Relaxed structures: F-43m GaAs(110) on I4/mmm Sr3Ti2O7(001)

2 cells of GaAs(110) on 3 of Sr3Ti2O7(001), with [1-10] along [010]; the film is strained by +3.4% and −2.5% in the plane and −0.7% along its normal. The learned potential PET-MAD placed the film on the substrate, for up to three pairs of terminations. DFT then relaxed up to 6 Å on each side of the interface, with the rest of the substrate held and the rest of the film rigid, and the same atoms of each slab alone.

The interface (24 As, 24 Ga, 42 O, 18 Sr and 12 Ti atoms), relaxed in r2SCAN+rVV10:
120
Lattice="3.896 0 0 0 11.6881 0 0 0 56" pbc="T T F"
O 3.892 3.893 6.604
O 3.892 7.789 6.604
O 3.892 11.685 6.604
Sr 1.956 1.952 6.804
Sr 1.956 5.848 6.804
Sr 1.956 9.744 6.804
Ti 0.005 0.002 8.513
Ti 0.005 3.898 8.513
Ti 0.005 7.794 8.513
O 3.895 1.946 8.553
O 1.947 3.894 8.553
O 3.895 5.842 8.553
O 1.947 7.79 8.553
O 3.895 9.738 8.553
O 1.947 11.686 8.553
Sr 1.953 1.949 10.535
O 3.894 3.894 10.521
Sr 1.953 5.845 10.535
O 3.894 7.79 10.521
Sr 1.953 9.741 10.535
O 3.894 11.686 10.521
Ti 0 0 12.49
O 1.948 0 12.461
O 0 1.948 12.461
Ti 0 3.896 12.49
O 1.948 3.896 12.461
O 0 5.844 12.461
Ti 0 7.792 12.49
O 1.948 7.792 12.461
O 0 9.74 12.461
Sr 1.948 1.948 14.258
Sr 1.948 5.844 14.258
Sr 1.948 9.74 14.258
O 0 0 14.447
O 0 3.896 14.447
O 0 7.792 14.447
O 1.948 1.948 16.733
O 1.948 5.844 16.733
O 1.948 9.74 16.733
Sr 0 0 16.922
Sr 0 3.896 16.922
Sr 0 7.792 16.922
O 1.948 0 18.719
O 0 1.948 18.719
Ti 1.948 1.948 18.69
O 1.948 3.896 18.719
O 0 5.844 18.719
Ti 1.948 5.844 18.69
O 1.948 7.792 18.719
O 0 9.74 18.719
Ti 1.948 9.74 18.69
O 1.948 1.849 20.639
O 1.948 5.91 20.623
Sr 0 0.104 20.682
Sr 0 3.924 20.675
Sr 0 7.676 20.698
O 1.948 9.753 20.753
O 1.948 3.893 22.487
O 0 1.929 22.571
O 0 5.844 22.58
Ti 1.947 9.717 22.58
Ti 1.948 2.014 22.681
Ti 1.948 5.858 22.709
O 1.949 7.82 22.702
O 1.948 11.623 22.791
O 0.001 9.724 22.867
Sr 0 0.125 24.433
O 1.948 2.083 24.516
Sr 0 3.928 24.47
O 1.948 5.721 24.506
Sr 0 7.758 24.693
O 1.948 9.32 25.281
Ga 1.949 9.941 27.065
As 0.001 5.409 27.293
As 0.001 11.346 27.351
Ga 1.949 4.179 27.947
As 1.949 8.314 29.128
Ga 0.001 6.864 29.341
Ga 0.001 0.87 29.396
As 1.949 2.34 29.451
Ga 1.949 9.65 31.242
As 0.001 5.368 31.311
Ga 1.949 3.894 31.37
As 0.001 11.129 31.359
Ga 0 0.933 33.304
As 1.949 2.407 33.304
Ga 0 6.777 33.304
As 1.949 8.251 33.304
Ga 1.948 3.855 35.288
As 0.001 5.329 35.288
Ga 1.948 9.699 35.288
As 0.001 11.173 35.288
Ga 0 0.933 37.271
As 1.949 2.407 37.271
Ga 0 6.777 37.271
As 1.949 8.251 37.271
Ga 1.948 3.855 39.255
As 0.001 5.329 39.255
Ga 1.948 9.699 39.255
As 0.001 11.173 39.255
Ga 0 0.933 41.238
As 1.949 2.407 41.238
Ga 0 6.777 41.238
As 1.949 8.251 41.238
Ga 1.948 3.855 43.221
As 0.001 5.329 43.221
Ga 1.948 9.699 43.221
As 0.001 11.173 43.221
Ga 0.003 0.947 45.188
As 1.951 2.431 45.219
Ga 0.003 6.79 45.188
As 1.951 8.275 45.219
As 0.006 5.315 47.17
As 0.006 11.159 47.17
Ga 1.955 3.839 47.272
Ga 1.955 9.684 47.272
Ga 0.001 1.337 48.709
Ga 0.001 7.181 48.709
As 1.95 2.565 49.394
As 1.95 8.409 49.394

The strained slab of F-43m GaAs(110) alone (24 As and 24 Ga atoms), relaxed in r2SCAN+rVV10:
48
Lattice="3.896 0 0 0 11.6881 0 0 0 35.84" pbc="T T F"
As 3.893 5.458 6.79
As 3.892 11.302 6.79
Ga 1.945 4.23 7.472
Ga 1.944 10.074 7.472
Ga 0.003 0.889 8.91
Ga 0.003 6.733 8.91
As 1.95 2.364 9.011
As 1.95 8.208 9.011
Ga 1.948 3.838 10.993
As 0 5.323 10.963
Ga 1.946 9.682 10.994
As 3.893 11.168 10.963
Ga 3.892 0.903 12.961
As 1.945 2.377 12.961
Ga 3.892 6.747 12.961
As 1.945 8.221 12.961
Ga 1.944 3.825 14.944
As 3.893 5.299 14.944
Ga 1.944 9.669 14.944
As 3.893 11.143 14.944
Ga 3.892 0.903 16.928
As 1.945 2.377 16.928
Ga 3.892 6.747 16.928
As 1.945 8.221 16.928
Ga 1.944 3.825 18.911
As 3.893 5.299 18.911
Ga 1.944 9.669 18.911
As 3.893 11.143 18.911
Ga 3.892 0.903 20.895
As 1.945 2.377 20.895
Ga 3.892 6.747 20.895
As 1.945 8.221 20.895
Ga 1.944 3.825 22.878
As 3.893 5.299 22.878
Ga 1.944 9.669 22.878
As 3.893 11.143 22.878
Ga 3.895 0.917 24.844
Ga 3.895 6.761 24.844
As 1.947 2.401 24.876
As 1.947 8.245 24.876
As 0.002 5.285 26.827
As 0.002 11.129 26.827
Ga 1.951 3.81 26.928
Ga 1.951 9.654 26.928
Ga 3.893 1.307 28.366
Ga 3.893 7.151 28.366
As 1.946 2.535 29.05
As 1.946 8.38 29.05
